Relaxed structures: In0.375Ga0.625As0.8125P0.1875/Al0.3125Ga0.6875As0.75P0.25 on GaAs(001)

Each layer is strained to the substrate's lattice, and an alloy is one quasirandom cell.

A superlattice of the two layers (Al9As38Ga30In9P10), relaxed in r2SCAN:
96
Lattice="7.9917 0 0 0 7.9917 0 0 0 34.3581" pbc="T T T"
Ga 4.011 0.036 0.693
Ga 0.002 4.004 0.665
Ga 3.992 3.961 0.7
In 7.976 7.966 0.711
As 1.993 3.928 2.103
As 5.997 3.923 2.087
As 2.109 0.077 2.194
As 5.88 0.077 2.221
Ga 2.021 2.027 3.641
Ga 5.97 2.044 3.638
In 5.914 5.95 3.697
In 2.08 5.971 3.706
As 7.986 1.993 5.025
As 4 2.102 5.112
As 7.987 6.021 5.199
P 4.002 5.901 5.32
In 4.031 0.014 6.705
In 0 3.967 6.72
Ga 3.999 4 6.67
In 7.944 0.05 6.774
As 2.12 3.999 8.214
As 5.874 3.995 8.218
As 2.017 0.002 8.332
P 5.963 0.001 8.339
Ga 2.046 2.036 9.646
Ga 5.946 1.987 9.614
Ga 2.078 5.962 9.693
Ga 5.916 6.006 9.661
As 7.985 2.098 10.953
As 7.986 5.895 10.997
As 4.003 1.994 11.083
P 4.003 6.002 11.115
In 0.012 0.021 12.492
Ga 4.006 4.017 12.457
Ga 7.98 3.973 12.486
Ga 3.99 7.976 12.481
As 2.01 3.927 13.876
As 5.98 3.929 13.894
As 2.104 0.069 14.006
As 5.894 0.072 13.976
Ga 2.035 2.039 15.429
Ga 5.957 2.02 15.416
In 2.053 5.951 15.498
In 5.941 5.974 15.482
As 7.983 2.006 16.825
As 4.005 2.03 16.905
As 7.985 5.983 17.041
P 4.006 5.973 17.077
Al -0.001 0.045 18.316
Ga 3.999 7.978 18.319
Ga 7.945 3.945 18.35
Ga 4.043 4.015 18.379
As 1.992 0.012 19.735
As 6.001 0.015 19.736
As 1.988 3.982 19.729
P 6.006 3.982 19.733
Al 2.002 2.005 21.138
Al 5.991 2.047 21.105
Ga 6.044 5.943 21.102
Al 1.946 5.984 21.132
As 4.005 2.024 22.522
As 7.985 2.022 22.516
As 4.001 5.969 22.485
P 7.986 5.967 22.5
Ga 7.986 7.943 23.834
Al -0.001 4.039 23.918
Ga 4.005 7.983 23.872
Ga 3.998 4.006 23.954
P 1.992 4.005 25.255
P 6.001 4.004 25.255
As 1.99 7.981 25.26
As 6.005 7.981 25.26
Ga 6.002 2.046 26.611
Ga 1.991 2.053 26.622
Ga 1.997 5.937 26.63
Ga 5.996 5.943 26.62
As 4.005 2.012 28.032
As 7.984 2.016 28.043
As 4.003 5.975 28.024
As 7.985 5.969 28.034
Ga 3.999 7.976 29.426
Al 7.99 7.981 29.417
Ga 4.042 4.007 29.458
Ga 7.949 3.999 29.477
As 2.011 4.008 30.831
P 5.984 4.006 30.828
As 1.988 7.966 30.841
As 6.002 7.971 30.843
Al 2.008 2.002 32.201
Al 5.982 2.048 32.168
Ga 6.017 5.93 32.242
Al 1.966 5.973 32.278
As 7.983 2.076 33.544
As 4.004 2.002 33.599
P 7.981 5.896 33.598
As 4 5.988 33.674
